Relaxed point defects in KPb4As3O12 (P63)

Each is one defect in a periodic cell, named by the atoms that it adds and removes. Nearby atoms may have rearranged, and its site needn't be the most stable one. Unless it was free, the lattice is the bulk crystal's, which may come from another functional.

F in place of one O atom (As12FK4O47Pb16, charge +1), loosely relaxed in r2SCAN+rVV10:
80
Lattice="10.032 0 0 5.016 8.688 0 0 0 14.7447" pbc="T T T"
O 6.943 0.736 0.484
O 2.092 2.173 0.538
O 5.883 5.825 0.529
As 2.049 3.379 1.686
O 7.031 3.606 1.709
O 3.444 4.31 1.714
O 4.556 0.773 1.825
Pb 8.762 2.168 1.842
Pb 13.765 6.588 1.846
Pb 7.552 8.469 1.762
As 6.141 0.129 1.865
O 10.636 4.154 1.938
As 6.801 5.29 1.856
O 8.293 6.11 1.929
O 11.136 7.125 1.931
O 7.012 0.794 3.164
F 2.266 2.404 3.167
O 5.826 5.648 3.197
K 5.053 2.912 3.565
Pb 10.02 5.837 3.663
O 9.118 3.056 4.138
O 12.841 6.368 4.162
O 8.066 7.931 4.157
As 8.217 3.404 5.536
O 10.427 7.89 5.5
As 8.85 8.562 5.531
Pb 7.51 0.024 5.551
O 3.874 1.568 5.569
O 6.743 2.573 5.606
O 11.632 4.359 5.555
O 4.411 4.53 5.606
O 7.993 5.094 5.58
As 12.991 5.4 5.558
Pb 6.221 6.482 5.561
Pb 11.268 2.149 5.734
O 9.23 2.927 6.827
O 7.976 7.937 6.848
O 12.879 6.496 6.854
Pb 5.032 2.875 7.266
K 10.022 5.809 7.284
O 6.986 0.717 7.863
O 2.098 2.224 7.889
O 5.88 5.725 7.883
O 7.056 3.591 9.135
O 3.388 4.29 9.134
As 6.174 0.12 9.237
O 4.594 0.77 9.187
Pb 8.795 2.175 9.232
As 2.027 3.269 9.238
As 6.82 5.28 9.231
Pb 13.747 6.529 9.22
Pb 7.525 8.607 9.228
O 10.612 4.14 9.29
O 8.297 6.112 9.308
O 11.161 7.115 9.316
O 7.039 0.78 10.546
O 2.185 2.213 10.558
O 5.826 5.658 10.556
K 5.014 2.896 10.934
Pb 10.019 5.777 10.976
O 9.176 2.999 11.558
O 12.896 6.39 11.583
O 8.031 7.94 11.567
Pb 1.269 2.117 12.816
O 10.453 7.884 12.837
Pb 7.537 0.006 12.873
O 6.758 2.543 12.946
As 8.231 3.383 12.927
O 11.672 4.335 12.943
O 7.977 5.069 12.899
Pb 6.21 6.468 12.872
As 8.877 8.536 12.915
O 3.88 1.541 12.981
O 4.446 4.536 13.002
As 13.016 5.393 12.958
O 9.216 2.948 14.24
O 8.055 7.87 14.248
O 12.868 6.464 14.273
Pb 5.093 2.823 14.606
K 10.015 5.793 14.631

F in place of one O atom (As12FK4O47Pb16, charge -1), loosely relaxed in r2SCAN+rVV10:
80
Lattice="10.032 0 0 5.016 8.688 0 0 0 14.7447" pbc="T T T"
O 6.938 0.738 0.469
O 5.91 5.906 0.523
O 2.061 2.154 0.715
O 6.988 3.624 1.633
O 3.439 4.327 1.565
As 6.843 5.302 1.821
Pb 13.755 6.529 1.809
Pb 7.474 8.575 1.816
As 6.167 0.16 1.873
O 4.598 0.838 1.866
Pb 8.954 2.21 1.922
O 8.36 6.054 1.891
O 11.159 7.154 1.926
O 10.729 4.135 2.001
As 2.186 3.208 2.145
O 7.043 0.806 3.183
O 5.913 5.67 3.2
F 0.504 0.761 3.257
K 5.148 2.969 3.548
Pb 10.052 5.742 3.559
O 9.058 3.257 4.143
O 12.89 6.418 4.178
O 8.117 7.897 4.158
Pb 7.561 0.059 5.479
O 3.838 1.607 5.46
O 11.666 4.373 5.517
Pb 6.24 6.562 5.486
As 8.875 8.593 5.509
Pb 1.249 2.146 5.568
O 6.754 2.552 5.612
As 8.192 3.446 5.597
O 4.439 4.565 5.59
As 13.01 5.425 5.552
O 10.468 8.002 5.604
O 7.914 5.106 5.804
O 9.255 2.879 6.802
O 7.968 8.01 6.825
O 12.877 6.49 6.869
Pb 4.969 2.887 7.221
K 10.069 5.848 7.255
O 2.137 2.24 7.82
O 7.107 0.687 7.883
O 5.855 5.842 7.883
O 7.022 3.606 8.992
O 4.633 0.81 9.075
O 3.423 4.282 9.094
As 6.204 0.141 9.217
Pb 8.791 2.208 9.234
As 2.055 3.252 9.198
O 10.656 4.154 9.248
As 6.819 5.299 9.176
Pb 13.76 6.526 9.209
Pb 7.552 8.658 9.224
O 8.322 6.079 9.266
O 11.154 7.139 9.316
O 2.214 2.191 10.507
O 5.871 5.625 10.547
O 6.992 0.825 10.559
K 5.028 2.909 10.936
Pb 10.022 5.761 10.968
O 9.088 3.17 11.457
O 12.885 6.363 11.525
O 8.194 7.928 11.477
As 8.235 3.435 12.904
As 13.049 5.423 12.932
Pb 6.234 6.501 12.917
O 10.481 7.877 12.943
As 8.91 8.543 12.894
Pb 7.529 0.072 12.962
O 3.921 1.55 12.968
O 6.766 2.598 12.964
O 11.721 4.352 12.96
O 4.483 4.575 12.995
O 7.998 5.126 13.001
Pb 1.368 2.135 13.186
O 9.28 2.942 14.148
O 12.931 6.555 14.198
O 7.969 7.923 14.161
Pb 5.047 2.874 14.704
K 10.113 5.735 14.674

F in place of one O atom (As12FK4O47Pb16, atomic moments summing to 0.8 μB), loosely relaxed in r2SCAN+rVV10:
80
Lattice="10.032 0 0 5.016 8.688 0 0 0 14.7447" pbc="T T T"
O 6.852 0.741 0.469
O 5.907 5.899 0.531
O 2.173 2.198 0.602
O 7.008 3.61 1.633
O 3.45 4.378 1.634
As 6.829 5.293 1.827
Pb 13.762 6.595 1.837
Pb 7.526 8.511 1.768
As 6.135 0.145 1.896
O 4.556 0.808 1.935
Pb 8.859 2.23 1.888
As 2.13 3.274 1.944
O 10.673 4.122 1.946
O 8.351 6.041 1.9
O 11.141 7.139 1.947
O 7.045 0.788 3.181
F 1.204 1.553 3.158
O 5.893 5.649 3.199
K 5.123 2.967 3.554
Pb 9.999 5.765 3.607
O 9.021 3.232 4.13
O 8.106 7.856 4.14
O 12.899 6.412 4.18
O 11.676 4.309 5.438
Pb 7.52 0.038 5.541
O 3.809 1.591 5.452
As 12.997 5.394 5.538
Pb 6.202 6.53 5.535
As 8.84 8.576 5.493
O 6.728 2.55 5.624
As 8.167 3.444 5.585
O 4.435 4.55 5.605
O 10.43 7.967 5.587
Pb 1.22 2.097 5.683
O 7.908 5.115 5.758
O 9.217 2.918 6.819
O 7.929 8.011 6.815
O 12.825 6.437 6.869
Pb 4.956 2.864 7.239
K 10.064 5.808 7.259
O 7.065 0.684 7.892
O 2.18 2.255 7.878
O 5.846 5.822 7.89
O 7.018 3.602 9.028
O 4.618 0.791 9.128
As 6.191 0.126 9.243
Pb 8.783 2.199 9.228
O 3.421 4.293 9.18
As 6.813 5.296 9.188
Pb 13.754 6.534 9.225
Pb 7.542 8.634 9.215
As 2.058 3.266 9.251
O 10.645 4.142 9.27
O 8.313 6.084 9.258
O 11.152 7.123 9.333
O 7.012 0.808 10.567
O 2.187 2.193 10.559
O 5.868 5.64 10.555
K 5.052 2.912 10.944
Pb 9.997 5.769 10.965
O 9.139 3.064 11.521
O 8.132 7.91 11.497
O 12.966 6.43 11.576
O 10.495 7.857 12.84
Pb 7.545 0.041 12.926
O 3.927 1.527 12.944
As 8.247 3.4 12.934
O 11.71 4.374 12.893
As 13.056 5.428 12.947
Pb 6.239 6.478 12.898
As 8.923 8.521 12.874
Pb 1.346 2.152 12.968
O 6.773 2.566 12.982
O 4.476 4.557 13.016
O 8.004 5.089 12.964
O 9.28 2.94 14.202
O 8.06 7.883 14.186
O 12.899 6.511 14.251
K 10.095 5.771 14.646
Pb 5.058 2.81 14.662
